Relaxed point defects in Cu2HgSnSe3S (Cm)

Each is one defect in a periodic cell, named by the atoms that it adds and removes. Nearby atoms may have rearranged, and its site needn't be the most stable one. Unless it was free, the lattice is the bulk crystal's, which may come from another functional.

Hg in place of one Se atom (Cu12Hg7S6Se17Sn6, charge -3, atomic moments summing to 0.7 μB), relaxed in r2SCAN:
48
Lattice="-4.0608 -8.1994 5.6756 4.0608 -8.1994 -5.6756 8.2161 -4.0997 5.6737" pbc="T T T"
S 4.033 -8.253 -4.413
Se 1.881 -14.125 -1.305
Se 2.161 -10.201 -1.313
Se 6.16 -10.197 -1.304
Se 2.128 -6.217 -1.336
Cu 3.966 -13.714 -0.31
Cu 0.068 -6.25 -0.07
Cu 4.193 -10.352 0.037
Cu 0.137 -10.202 -0.013
Cu 8.194 -10.164 -0.031
Cu 4.18 -6.076 -0.018
Cu -0.014 -14.514 0.143
S 0.082 -8.205 1.026
Se 0.168 -12.314 1.199
Se 8.242 -12.3 1.174
Se 4.195 -8.205 1.199
S 8.09 -8.215 1.169
Se 0.146 -4.141 1.159
S 4.111 -12.219 1.298
S 4.17 -4.206 1.265
Hg 2.586 -16.373 2.421
Sn 5.859 -16.412 2.631
Sn 10.322 -12.323 2.725
Hg 1.969 -8.184 2.737
Sn 6.22 -8.183 2.79
Sn 2.187 -4.009 2.779
Sn 2.168 -12.353 2.863
Hg 6.2 -12.411 2.897
Sn -1.726 -8.153 2.897
Se 2.161 -14.384 4.414
Se -2.177 -10.408 4.382
Se 2.061 -10.297 4.435
Se 6.161 -10.173 4.416
Se 6.093 -6.192 4.404
Se 2.015 -6.043 4.383
Se 6.216 -18.345 4.465
Se 6.262 -14.49 4.468
Cu -0.081 -10.864 5.384
Cu 4.208 -14.418 5.736
Hg -0.01 -8.185 5.722
Cu 4.036 -6.261 5.717
Cu 8.121 -6.059 5.743
Cu 4.125 -10.149 5.774
Se 4.362 -12.294 6.912
S 4.004 -8.184 6.892
Hg 6.102 -8.073 8.222
Hg 6.148 -16.464 8.297
Hg 2.269 -12.185 8.5

Hg in place of one Sn atom (Cu12Hg7S6Se18Sn5, charge -2), loosely relaxed in r2SCAN:
48
Lattice="-4.0608 -8.1994 5.6756 4.0608 -8.1994 -5.6756 8.2161 -4.0997 5.6737" pbc="T T T"
S 4 -8.244 -4.443
Se 6.137 -10.294 -1.278
Se 2.048 -10.218 -1.287
Se 2.056 -6.206 -1.314
Cu 0.005 -14.525 0.029
Cu 4.074 -14.21 -0.005
Cu 4.097 -10.387 0.017
Cu 8.184 -10.16 0.029
Cu 0.015 -10.1 0.023
Cu 0.024 -6.266 0.011
Cu 4.102 -6.029 0.007
Cu 0.018 -1.935 -0.017
Se 0.108 -12.317 1.125
S 4.03 -12.303 1.212
Se 8.25 -12.328 1.167
S -0.053 -8.175 1.228
Se 4.172 -8.21 1.157
S 8.081 -8.217 1.18
Se 0.092 -4.094 1.151
S 4.034 -4.107 1.201
Hg 2.144 -16.408 2.673
Hg 6.179 -16.386 2.721
Sn 2.104 -4.076 2.75
Hg 6.127 -12.473 2.812
Sn 2.101 -12.309 2.76
Sn 10.278 -12.329 2.752
Hg 2.025 -8.178 2.783
Sn 6.193 -8.197 2.774
Se -2.012 -10.203 4.34
Se 6.205 -10.223 4.343
Se 6.194 -6.165 4.33
Se 2.074 -14.308 4.387
Se 2.081 -10.317 4.396
Se -2.037 -6.159 4.361
Se 2.084 -6.056 4.4
Se 6.165 -18.389 4.494
Se 6.171 -14.401 4.499
Cu 4.168 -10.152 5.642
Cu 4.169 -6.253 5.646
Cu 4.118 -14.48 5.697
Cu 0.029 -10.38 5.693
Se 0.065 -8.195 6.705
S 4.076 -8.199 6.739
Se 4.195 -12.299 6.816
Hg 5.994 -8.193 8.304
Hg 6.134 -16.393 8.353
Sn 6.203 -12.265 8.427
Hg 2.08 -12.109 8.475

Hg in place of one Sn atom (Cu12Hg7S6Se18Sn5, charge -1, atomic moments summing to 0.9 μB), loosely relaxed in r2SCAN:
48
Lattice="-4.0608 -8.1994 5.6756 4.0608 -8.1994 -5.6756 8.2161 -4.0997 5.6737" pbc="T T T"
S 4.006 -8.24 -4.442
Se 6.139 -10.294 -1.28
Se 2.05 -10.216 -1.289
Se 2.055 -6.205 -1.309
Cu -0.007 -14.525 0.028
Cu 4.053 -14.219 -0.027
Cu 4.098 -10.398 0.016
Cu 8.191 -10.16 0.026
Cu 0.009 -10.104 0.023
Cu 0.022 -6.261 0.016
Cu 4.101 -6.023 0.011
Cu 0.016 -1.934 -0.012
Se 0.111 -12.318 1.133
Se 0.09 -4.092 1.15
S 4.036 -12.319 1.21
Se 8.25 -12.329 1.168
S -0.047 -8.177 1.222
Se 4.165 -8.213 1.151
S 8.08 -8.213 1.19
S 4.04 -4.098 1.204
Hg 2.146 -16.402 2.684
Hg 6.165 -16.389 2.709
Sn 2.105 -4.075 2.747
Hg 6.123 -12.464 2.816
Sn 2.106 -12.31 2.761
Sn 10.285 -12.322 2.755
Hg 2.026 -8.179 2.784
Sn 6.181 -8.197 2.766
Se -2.018 -10.205 4.339
Se 6.209 -10.218 4.346
Se -2.052 -6.163 4.35
Se 6.197 -6.169 4.335
Se 2.073 -14.306 4.389
Se 2.087 -10.316 4.399
Se 2.077 -6.056 4.399
Se 6.166 -18.384 4.491
Se 6.174 -14.413 4.498
Cu 4.179 -10.14 5.645
Cu 4.172 -6.253 5.638
Cu 4.125 -14.473 5.697
Cu 0.024 -10.382 5.677
Se 0.059 -8.197 6.704
Se 4.193 -12.292 6.817
S 4.085 -8.191 6.751
Hg 6.008 -8.184 8.318
Hg 6.139 -16.401 8.363
Sn 6.212 -12.273 8.423
Hg 2.078 -12.124 8.476

Sn in place of one S atom (Cu12Hg6S5Se18Sn7, charge -2), loosely relaxed in r2SCAN:
48
Lattice="-4.0608 -8.1994 5.6756 4.0608 -8.1994 -5.6756 8.2161 -4.0997 5.6737" pbc="T T T"
Sn 3.844 -7.922 -4.944
Hg 5.714 -8.984 -3.325
Sn 2.044 -8.145 -2.818
Se 6.194 -10.491 -1.187
Se 1.917 -10.195 -1.221
Se 1.988 -6.129 -1.203
Cu 4.186 -14.331 -0.056
Cu 4.052 -10.546 -0.059
Cu 4.154 -6.112 -0.037
Cu 8.225 -10.118 0.087
Cu 0.573 -2.216 0.163
Se 4.083 -8.365 0.951
S 3.959 -12.432 1.174
Se -0.012 -12.167 1.197
S -0.079 -8.195 1.235
S 7.959 -8.169 1.173
Se 0.246 -4.275 1.259
S 4.18 -4.232 1.254
Se 8.117 -12.196 1.357
Sn 6.144 -16.226 2.665
Sn 2.039 -12.454 2.749
Hg 2.124 -8.32 2.686
Hg 9.95 -8.316 2.669
Hg 5.923 -11.996 2.83
Sn 5.957 -7.728 2.785
Sn 2.274 -4.278 2.863
Se 1.986 -14.557 4.172
Se -1.879 -6.089 4.218
Se 6.123 -18.195 4.292
Se 6.037 -14.282 4.34
Se -1.743 -10.267 4.279
Se 2.135 -10.426 4.365
Se 6.152 -9.94 4.396
Se 2.268 -6.267 4.463
Se 6.586 -5.736 5.04
Cu 8.31 -18.012 5.295
Cu 3.946 -14.501 5.588
Cu 8.045 -14.157 5.649
Cu 8.138 -10.448 5.654
Cu 4.152 -10.144 5.689
Cu 0.2 -10.478 5.799
Cu 4.291 -6.133 5.912
Se 4.199 -12.34 6.796
Se 0.088 -8.252 6.802
S 4.073 -8.201 6.879
Hg 6.214 -7.953 8.304
Sn 6.216 -12.299 8.421
Hg 2.186 -12.325 8.572

Sn in place of one Se atom (Cu12Hg6S6Se17Sn7, charge -2), loosely relaxed in r2SCAN:
48
Lattice="-4.0608 -8.1994 5.6756 4.0608 -8.1994 -5.6756 8.2161 -4.0997 5.6737" pbc="T T T"
S 3.966 -8.243 -4.421
Se 6.156 -10.28 -1.277
Se 2.065 -10.183 -1.267
Se 2.009 -6.223 -1.311
Cu 4.04 -14.03 -0.072
Cu 4.072 -6.112 -0.073
Cu 4.125 -10.281 -0.015
Cu 8.219 -10.155 -0.028
Cu -0.007 -6.272 0.032
Cu 0.029 -14.494 0.129
Cu 0.07 -10.133 0.078
S 4.082 -4.2 1.121
Se 0.158 -12.316 1.2
Se 8.237 -12.318 1.151
S 4.104 -12.204 1.153
S -0.048 -8.188 1.239
Se 4.147 -8.194 1.206
S 8.076 -8.227 1.172
Se 0.152 -4.093 1.151
Hg 2.31 -16.387 2.608
Sn 6.086 -16.399 2.708
Sn 10.265 -12.323 2.736
Hg 6.102 -12.398 2.79
Sn 2.226 -12.292 2.806
Hg 2.027 -8.191 2.841
Sn 6.19 -8.205 2.773
Sn 2.208 -4.07 2.763
Se -2.125 -10.246 4.318
Se 6.245 -18.377 4.445
Se 2.088 -14.309 4.418
Se 6.146 -10.201 4.401
Se 6.122 -6.182 4.353
Se -2.081 -6.141 4.36
Se 2.027 -6.052 4.422
Se 6.24 -14.432 4.469
Se 1.985 -10.309 4.47
Cu -0.094 -10.543 5.609
Cu 4.142 -14.49 5.677
Cu 4.092 -10.103 5.705
Cu 4.104 -6.295 5.692
Cu 8.15 -6.031 5.685
Sn 0.11 -8.185 6.403
Se 4.222 -12.304 6.815
S 4.108 -8.188 6.926
Hg 6.152 -16.44 8.329
Sn 6.217 -12.272 8.441
Hg 2.044 -12.184 8.41
Hg 6.194 -8.141 8.353

Sn in place of one Se atom (Cu12Hg6S6Se17Sn7, charge -1, atomic moments summing to 0.7 μB), loosely relaxed in r2SCAN:
48
Lattice="-4.0608 -8.1994 5.6756 4.0608 -8.1994 -5.6756 8.2161 -4.0997 5.6737" pbc="T T T"
S 3.962 -8.234 -4.41
Se 6.133 -10.262 -1.256
Se 2.063 -10.18 -1.253
Se 2.034 -6.215 -1.286
Cu 4.019 -13.971 -0.183
Cu 4.115 -10.351 0.03
Cu 8.206 -10.146 -0.022
Cu 0.001 -6.281 0.025
Cu 4.099 -6.063 -0.016
Cu -0.003 -14.504 0.112
Cu 0.054 -10.138 0.068
Se 0.143 -4.098 1.142
Se 0.145 -12.319 1.183
S 4.073 -12.259 1.23
Se 8.242 -12.307 1.158
S -0.049 -8.194 1.227
Se 4.171 -8.204 1.175
S 8.091 -8.224 1.188
S 4.073 -4.151 1.192
Hg 2.325 -16.39 2.597
Sn 6.088 -16.392 2.714
Hg 6.157 -12.384 2.826
Sn 2.162 -12.343 2.808
Sn 10.268 -12.312 2.754
Hg 2.035 -8.176 2.791
Sn 6.195 -8.197 2.778
Sn 2.161 -4.024 2.77
Se -2.135 -10.24 4.32
Se -2.108 -6.141 4.349
Se 6.218 -18.365 4.438
Se 2.082 -14.327 4.424
Se 2.064 -10.321 4.405
Se 6.155 -10.193 4.406
Se 6.118 -6.187 4.373
Se 2.064 -6.034 4.385
Se 6.225 -14.444 4.467
Cu -0.064 -10.621 5.474
Cu 4.136 -14.492 5.69
Cu 4.119 -10.102 5.725
Cu 4.105 -6.289 5.719
Cu 8.141 -6.02 5.701
Sn 0.089 -8.199 6.349
Se 4.219 -12.309 6.812
S 4.104 -8.19 6.935
Hg 6.151 -16.467 8.341
Sn 6.22 -12.275 8.429
Hg 6.187 -8.097 8.353
Hg 2.098 -12.206 8.456

Sn in place of one Cu atom (Cu11Hg6S6Se18Sn7, charge +3), loosely relaxed in r2SCAN:
48
Lattice="-4.0608 -8.1994 5.6756 4.0608 -8.1994 -5.6756 8.2161 -4.0997 5.6737" pbc="T T T"
S 4.009 -8.275 -4.386
Se 6.118 -10.307 -1.276
Se 2.066 -10.2 -1.27
Se 2.065 -6.204 -1.237
Cu 4.102 -10.36 0.031
Cu 0.013 -6.288 0.012
Cu 0.045 -1.943 -0.015
Cu 4.175 -14.222 0.062
Cu 8.125 -10.157 0.05
Cu 4.093 -6.03 0.063
Se 8.264 -12.335 1.117
Se 4.181 -8.205 1.133
Se 0.117 -4.112 1.124
S 4.04 -12.288 1.181
S -0.048 -8.214 1.184
S 8.082 -8.198 1.182
S 4.007 -4.093 1.196
Se 0.061 -12.183 1.289
Hg 6.135 -4.35 2.587
Sn 6.222 -16.295 2.696
Hg 6.131 -12.248 2.735
Hg 2.051 -8.185 2.714
Sn 2.228 -12.302 2.836
Sn 10.171 -12.28 2.825
Sn 6.164 -8.217 2.768
Sn 2.101 -4.104 2.773
Hg 2.255 -16.383 2.853
Hg 9.962 -8.238 2.861
Se 6.004 -18.435 4.264
Se -1.855 -6.176 4.28
Se 6.149 -14.382 4.386
Se 2.052 -14.296 4.431
Se 2.05 -10.281 4.378
Se -1.988 -10.194 4.401
Se 6.188 -10.196 4.4
Se 6.183 -6.22 4.412
Se 2.092 -6.107 4.385
Sn 8.206 -18.483 5.606
Cu 8.206 -14.186 5.601
Cu 4.111 -10.123 5.597
Cu 4.121 -14.472 5.692
Cu 0.043 -10.395 5.69
Cu 4.132 -6.301 5.679
Se 4.214 -12.279 6.753
Se 0.143 -8.224 6.774
S 4.067 -8.236 6.825
Sn 6.221 -12.4 8.349
Hg 6.153 -7.984 8.253

Sn in place of one Cu atom (Cu11Hg6S6Se18Sn7, charge +1), loosely relaxed in r2SCAN:
48
Lattice="-4.0608 -8.1994 5.6756 4.0608 -8.1994 -5.6756 8.2161 -4.0997 5.6737" pbc="T T T"
S 4.091 -8.848 -4.129
Sn 2.081 -8.309 -2.842
Se 2.057 -6.239 -1.31
Se 6.138 -10.351 -1.206
Se 1.988 -10.245 -1.189
Cu 4.112 -14.19 -0.002
Cu 4.083 -10.377 0.026
Cu 0.015 -6.31 -0.021
Cu 4.066 -6.045 0.022
Cu 8.187 -10.126 0.055
Sn -0.148 -14.538 0.219
Se 8.362 -12.312 1.127
Se 4.166 -8.209 1.128
Se 0.099 -4.216 1.13
S 4.03 -12.293 1.206
S 8.132 -8.184 1.189
S -0.063 -8.148 1.237
S 3.986 -4.103 1.167
Se 0.11 -11.93 1.27
Sn 6.19 -16.283 2.634
Hg 6.174 -12.236 2.668
Sn 6.19 -8.198 2.723
Sn 2.165 -12.234 2.818
Hg 2.04 -8.175 2.758
Hg 10.185 -8.227 2.769
Sn 2.093 -4.085 2.767
Hg 2.21 -16.423 2.868
Se 5.942 -18.356 4.119
Se 6.111 -14.356 4.337
Se 6.175 -6.188 4.331
Se -1.96 -6.144 4.291
Se 2.038 -14.269 4.399
Se 2.105 -10.26 4.437
Se -1.992 -10.187 4.387
Se 6.197 -10.177 4.363
Se 2.093 -6.075 4.393
Cu 8.118 -14.029 5.574
Cu 8.219 -6.236 5.55
Cu 4.102 -14.477 5.669
Cu 0.047 -10.373 5.692
Cu 4.174 -10.101 5.66
Cu 4.157 -6.251 5.651
Se 0.09 -8.167 6.744
Se 4.244 -12.285 6.755
S 4.087 -8.174 6.821
Hg 2.079 -12.395 8.258
Hg 6.17 -8.04 8.322
Sn 6.214 -12.319 8.411

Sn in place of one Cu atom (Cu11Hg6S6Se18Sn7, charge +2, atomic moments summing to 0.8 μB), loosely relaxed in r2SCAN:
48
Lattice="-4.0608 -8.1994 5.6756 4.0608 -8.1994 -5.6756 8.2161 -4.0997 5.6737" pbc="T T T"
S 4.013 -8.485 -4.272
Se 6.1 -10.327 -1.256
Se 2.065 -6.22 -1.26
Se 2.038 -10.235 -1.247
Cu 4.187 -14.208 0.041
Cu 4.083 -10.365 0.042
Cu 8.127 -10.15 0.048
Cu 0.014 -6.288 0.005
Cu 4.095 -6.036 0.047
Cu 0.03 -2.001 -0.041
Se 8.288 -12.321 1.131
Se 4.17 -8.204 1.135
Se 0.118 -4.141 1.116
S 4.023 -12.292 1.197
S -0.048 -8.192 1.184
S 8.093 -8.201 1.187
S 4.005 -4.094 1.177
Se 0.057 -12.053 1.324
Hg 6.133 -4.285 2.597
Sn 6.196 -16.302 2.674
Hg 6.13 -12.257 2.718
Hg 2.03 -8.18 2.729
Sn 2.184 -12.267 2.836
Sn 10.202 -12.333 2.838
Sn 6.169 -8.216 2.754
Hg 10.025 -8.224 2.841
Sn 2.105 -4.099 2.763
Hg 2.217 -16.406 2.855
Se 5.932 -18.411 4.186
Se -1.796 -6.153 4.214
Se 6.141 -14.383 4.371
Se 2.055 -14.285 4.418
Se 2.087 -10.264 4.412
Se -1.99 -10.177 4.398
Se 6.19 -10.195 4.391
Se 6.187 -6.211 4.379
Se 2.122 -6.095 4.381
Cu 8.187 -14.151 5.598
Cu 4.145 -10.128 5.645
Sn 8.2 -18.535 5.67
Cu 4.12 -14.482 5.685
Cu 0.049 -10.382 5.686
Cu 4.157 -6.274 5.675
Se 4.228 -12.296 6.763
Se 0.111 -8.196 6.762
S 4.062 -8.208 6.823
Hg 6.156 -8.015 8.259
Sn 6.236 -12.365 8.361

Sn in place of one Hg atom (Cu12Hg5S6Se18Sn7, charge +2), loosely relaxed in r2SCAN:
48
Lattice="-4.0608 -8.1994 5.6756 4.0608 -8.1994 -5.6756 8.2161 -4.0997 5.6737" pbc="T T T"
S 4.056 -8.209 -4.46
Se 6.144 -10.258 -1.341
Se 2.063 -10.2 -1.297
Se 2.053 -6.169 -1.285
Cu 0.034 -14.493 0.004
Cu 4.082 -14.23 -0.023
Cu 4.116 -10.344 0.024
Cu 0.017 -10.129 -0.012
Cu 8.191 -10.129 0.014
Cu 0.013 -6.284 0.016
Cu 4.123 -6.039 -0.008
Cu 0.029 -1.918 -0.009
Se 0.076 -12.311 1.107
Se 8.286 -12.306 1.114
Se 0.077 -4.1 1.11
Se 4.128 -16.407 1.188
S 4.04 -12.298 1.17
S -0.061 -8.212 1.186
Se 4.193 -8.186 1.161
S 8.099 -8.2 1.192
S 4.048 -4.114 1.191
Sn 2.015 -16.39 2.741
Hg 6.127 -12.26 2.723
Sn 2.092 -12.212 2.688
Hg 2.012 -8.194 2.722
Sn 2.092 -4.165 2.695
Sn 6.252 -16.397 2.828
Sn 10.235 -12.275 2.804
Sn 6.204 -8.184 2.786
Se 2.096 -14.314 4.333
Se -2.015 -6.209 4.347
Se 6.168 -18.418 4.41
Se 6.169 -14.37 4.386
Se 2.084 -10.301 4.408
Se -1.993 -10.195 4.372
Se 6.185 -10.192 4.393
Se 6.17 -6.182 4.414
Se 2.085 -6.084 4.409
Cu 4.141 -14.474 5.691
Cu 0.037 -10.38 5.694
Cu 4.148 -10.126 5.667
Cu 4.13 -6.297 5.692
Se 4.205 -12.304 6.792
S 4.027 -8.217 6.856
Hg 6.136 -16.38 8.384
Hg 2.092 -12.31 8.407
Sn 6.226 -12.314 8.406
Hg 6.147 -8.193 8.386

Hg in place of one Cu atom (Cu23Hg13S12Se36Sn12, charge +1), relaxed in r2SCAN:
96
Lattice="-12.3085 0 -5.6731 -0.063 8.1994 -11.3499 -0.063 -8.1994 -11.3499" pbc="T T T"
Hg -10.254 -0.012 -25.527
Se -10.363 -2.146 -23.965
Se -10.381 2.127 -23.972
Cu -8.315 -1.934 -22.692
Cu -8.342 1.93 -22.68
Se -12.318 -0.006 -21.569
Se -4.145 -0.006 -21.567
S -8.375 -0.005 -21.505
S -0.156 -0.206 -21.364
Hg -10.34 -3.957 -20.04
Sn -10.296 0.025 -19.963
Hg -6.292 0.013 -19.938
Sn -2.158 -0.029 -19.921
Hg -10.364 4.082 -19.947
Se -10.105 -6.176 -18.472
Se -6.246 -2.108 -18.323
Se -10.319 -1.958 -18.314
Se -2.164 -2.006 -18.295
Se -10.326 1.989 -18.308
Se -2.147 1.968 -18.298
Se -6.238 2.114 -18.308
Se -10.325 6.202 -18.313
Hg -12.361 -6.227 -17.062
Cu -8.193 -6.035 -16.973
Cu -8.283 -2.166 -17.012
Cu -0.112 -2.166 -17.017
Cu -4.216 -1.93 -17.017
Cu -4.204 1.93 -17.009
Cu -8.287 2.165 -17.012
Cu -0.114 2.167 -17.001
Cu -8.287 6.025 -17.017
Se -4.113 -4.097 -15.911
Se -8.186 -0.003 -15.894
Se -12.28 4.063 -15.882
Se -4.103 4.096 -15.896
S -8.325 -4.097 -15.824
S -0.158 -4.11 -15.841
S -4.247 -0.005 -15.824
S -8.332 4.097 -15.826
S -0.155 4.101 -15.823
Se -12.311 -3.893 -15.745
Hg -6.212 -4.093 -14.252
Sn -2.097 -4.048 -14.319
Hg -10.308 0.011 -14.264
Sn -6.172 0.001 -14.282
Hg -2.148 0.025 -14.277
Sn -10.256 4.09 -14.282
Hg -6.235 4.098 -14.266
Sn -2.088 4.075 -14.286
Sn -10.214 -4.075 -14.239
Se -2.33 -6.115 -12.787
Se -6.255 -6.216 -12.647
Se -10.288 -2.095 -12.62
Se -2.122 -2.102 -12.643
Se -6.201 -1.984 -12.64
Se -6.202 1.983 -12.643
Se -10.288 2.115 -12.633
Se -2.113 2.11 -12.629
Se -2.127 6.054 -12.636
Se -6.208 6.214 -12.642
Cu -0.071 -1.845 -11.39
Cu -0.073 6.187 -11.374
Cu -4.256 -6.034 -11.311
Cu -4.169 -2.163 -11.339
Cu -8.245 -1.94 -11.346
Cu -8.247 1.926 -11.348
Cu -0.069 1.93 -11.347
Cu -4.166 2.165 -11.341
Cu -4.178 6.028 -11.335
Se -8.168 -4.103 -10.22
S -4.238 -4.096 -10.15
Se -12.231 0.002 -10.239
S -8.271 -0.01 -10.165
Se -4.056 -0.002 -10.224
Se -8.122 4.092 -10.246
S -4.204 4.095 -10.151
S -0.109 0.024 -10.137
Sn -6.166 -4.104 -8.599
Sn -10.201 -0.052 -8.647
Hg -6.179 -0.008 -8.59
Sn -2.046 0.005 -8.607
Sn -6.127 4.108 -8.608
Hg -2.111 4.096 -8.596
Hg -2.243 -4.098 -8.507
Se -6.178 -2.121 -6.966
Se -2.074 1.985 -6.965
Se -6.137 2.115 -6.98
Se -2.083 -1.963 -6.942
Cu -0.039 -2.171 -5.667
Cu -4.141 -1.936 -5.665
Cu -4.119 1.937 -5.675
Cu -0.032 2.163 -5.684
Se -8.107 -0.011 -4.547
S -4.19 0.004 -4.497
Hg -2.069 -0.133 -2.999
Sn -6.093 -0.004 -2.928

Cu in place of one Hg atom (Cu25Hg11S12Se36Sn12, charge -1), relaxed in r2SCAN:
96
Lattice="-12.3085 0 -5.6731 -0.063 8.1994 -11.3499 -0.063 -8.1994 -11.3499" pbc="T T T"
S -12.302 -0.001 -27.053
Cu -10.452 0.006 -25.681
Se -10.352 -1.907 -24.142
Se -10.348 1.911 -24.142
Cu -12.318 -2.155 -22.753
Cu -8.362 -1.889 -22.768
Cu -8.357 1.884 -22.766
Cu -12.322 2.163 -22.767
Se -12.289 0.001 -21.573
Se -4.06 -0.002 -21.565
S -8.336 -0.001 -21.49
Sn -10.274 0.005 -19.959
Hg -6.204 0.008 -19.953
Sn -2.006 0.005 -19.968
Hg -10.333 4.124 -19.952
Hg -10.333 -4.105 -19.947
Se -10.319 -6.213 -18.315
Se -6.235 -2.116 -18.315
Se -10.329 -1.983 -18.315
Se -2.12 -1.968 -18.304
Se -10.329 1.993 -18.318
Se -2.127 1.976 -18.309
Se -6.235 2.124 -18.312
Se -10.315 6.22 -18.313
Cu -12.347 -6.313 -16.958
Cu -8.289 -2.17 -17.009
Cu -4.187 -1.935 -17.022
Cu -4.188 1.933 -17.02
Cu -8.291 2.168 -17.011
Cu -12.345 6.309 -16.959
Cu -8.3 -6.095 -16.936
Cu -8.295 6.092 -16.938
Se -12.262 -4.107 -15.886
Se -4.08 -4.102 -15.887
S -0.122 -4.074 -15.853
Se -8.186 -0.002 -15.887
Se -12.262 4.103 -15.884
Se -4.082 4.097 -15.886
S -0.124 4.069 -15.853
S -8.336 -4.106 -15.818
S -4.227 -0.001 -15.823
S -8.336 4.104 -15.817
Sn -10.252 -4.183 -14.25
Hg -6.233 -4.116 -14.264
Sn -2.042 -4.102 -14.291
Sn -6.159 0.005 -14.283
Hg -2.102 0.012 -14.265
Hg -6.234 4.133 -14.264
Sn -2.044 4.113 -14.29
Hg -10.307 0.009 -14.224
Sn -10.252 4.189 -14.25
Se -6.19 -6.229 -12.638
Se -2.072 -6.083 -12.624
Se -10.299 -2.148 -12.646
Se -2.111 -2.118 -12.642
Se -6.204 -1.983 -12.641
Se -6.205 1.991 -12.644
Se -2.11 2.128 -12.637
Se -10.296 2.154 -12.642
Se -2.072 6.093 -12.627
Se -6.19 6.233 -12.634
Cu -4.146 -6.036 -11.345
Cu -4.165 -2.171 -11.339
Cu -8.262 -1.94 -11.339
Cu -0.071 -1.935 -11.335
Cu -8.26 1.939 -11.337
Cu -0.069 1.936 -11.336
Cu -4.167 2.17 -11.339
Cu -4.143 6.034 -11.346
Se -8.156 -4.136 -10.252
Se -12.262 -0.003 -10.214
S -8.306 -0.002 -10.153
Se -4.064 -0.002 -10.217
Se -8.156 4.131 -10.25
S -4.207 -4.104 -10.143
S -0.106 0 -10.141
S -4.207 4.101 -10.141
Sn -6.151 -4.09 -8.612
Hg -2.085 -4.111 -8.589
Sn -10.236 0.004 -8.608
Hg -6.2 0.009 -8.578
Sn -2.039 0.003 -8.605
Sn -6.151 4.097 -8.611
Hg -2.084 4.13 -8.587
Se -2.085 -1.983 -6.961
Se -2.087 1.99 -6.966
Se -6.201 -2.109 -6.95
Se -6.201 2.117 -6.944
Cu -0.039 -2.174 -5.664
Cu -4.146 -1.936 -5.667
Cu -4.145 1.933 -5.666
Cu -0.04 2.169 -5.665
S -4.216 -0.002 -4.475
Se -8.307 -0.004 -4.393
Sn -6.182 0 -2.955
Hg -2.122 0.008 -2.916

One Cu vacancy (Cu23Hg12S12Se36Sn12, charge -1), relaxed in r2SCAN:
95
Lattice="-12.3085 0 -5.6731 -0.063 8.1994 -11.3499 -0.063 -8.1994 -11.3499" pbc="T T T"
Hg -10.5 0.027 -25.683
Se -10.364 -2.09 -24.009
Se -10.349 2.124 -24.021
Cu -8.325 -1.937 -22.698
Cu -8.317 1.932 -22.703
Se -12.307 0.001 -21.583
Se -4.117 0.009 -21.586
S -8.361 0 -21.511
S -0.23 -0.008 -21.528
Sn -10.289 -0.019 -19.968
Hg -6.236 0.005 -19.962
Sn -2.089 -0.026 -19.979
Hg -10.362 -4.205 -19.891
Hg -10.35 4.117 -19.949
Se -10.423 -6.262 -18.271
Se -6.246 -2.112 -18.324
Se -10.336 -2.001 -18.334
Se -2.153 -1.992 -18.311
Se -10.331 1.976 -18.334
Se -2.147 1.976 -18.349
Se -6.24 2.119 -18.323
Se -10.337 6.215 -18.32
Cu -8.352 -6.041 -17.083
Cu -0.095 2.16 -17.051
Cu -8.3 -2.174 -17.02
Cu -0.099 -2.17 -17.019
Cu -4.203 -1.934 -17.018
Cu -4.187 1.93 -17.032
Cu -8.291 2.163 -17.02
Cu -8.297 6.035 -17.014
Se -12.228 -4.137 -15.972
Se -4.107 -4.102 -15.896
Se -8.194 -0.007 -15.897
Se -12.278 4.084 -15.9
Se -4.097 4.092 -15.902
S -8.339 -4.117 -15.84
S -0.159 -4.096 -15.818
S -4.245 0.001 -15.835
S -8.339 4.094 -15.828
S -0.147 4.084 -15.842
Sn -10.289 -4.082 -14.319
Hg -6.255 -4.108 -14.278
Sn -2.095 -4.118 -14.275
Hg -10.333 0 -14.262
Sn -6.17 -0.002 -14.285
Hg -2.131 -0.004 -14.277
Sn -10.266 4.112 -14.28
Hg -6.232 4.109 -14.273
Sn -2.072 4.112 -14.294
Se -2.11 -2.111 -12.653
Se -2.116 2.12 -12.655
Se -2.114 6.099 -12.667
Se -6.195 -6.226 -12.648
Se -2.012 -6.026 -12.604
Se -10.299 -2.121 -12.643
Se -6.2 -1.988 -12.643
Se -6.209 1.984 -12.644
Se -10.303 2.122 -12.639
Se -6.204 6.215 -12.642
Cu -4.1 -6.017 -11.43
Cu -0.069 1.923 -11.357
Cu -4.155 -2.176 -11.341
Cu -0.064 -1.951 -11.318
Cu -8.256 -1.938 -11.345
Cu -8.262 1.933 -11.338
Cu -4.164 2.165 -11.342
Cu -4.155 6.035 -11.345
Cu -0.085 6.267 -11.331
Se -8.146 -4.106 -10.224
S -4.185 -4.117 -10.16
Se -12.247 -0.01 -10.208
S -8.304 -0.007 -10.153
Se -4.065 -0.005 -10.22
S -0.123 0.001 -10.158
Se -8.177 4.101 -10.213
S -4.212 4.1 -10.154
Hg -1.983 -4.116 -8.671
Sn -6.111 -4.096 -8.622
Sn -10.225 0.029 -8.594
Hg -6.207 0.012 -8.593
Sn -2.045 -0.014 -8.606
Sn -6.146 4.098 -8.613
Hg -2.098 4.106 -8.594
Se -6.179 -2.116 -6.969
Se -2.084 -2.016 -6.985
Se -2.085 1.976 -6.969
Se -6.184 2.119 -6.959
Cu -0.046 -2.169 -5.666
Cu -4.129 -1.934 -5.671
Cu -4.135 1.927 -5.662
Cu -0.046 2.167 -5.657
Se -8.144 -0.002 -4.536
S -4.165 -0.009 -4.466
Sn -6.116 -0.005 -2.948
Hg -2.066 0.11 -2.865
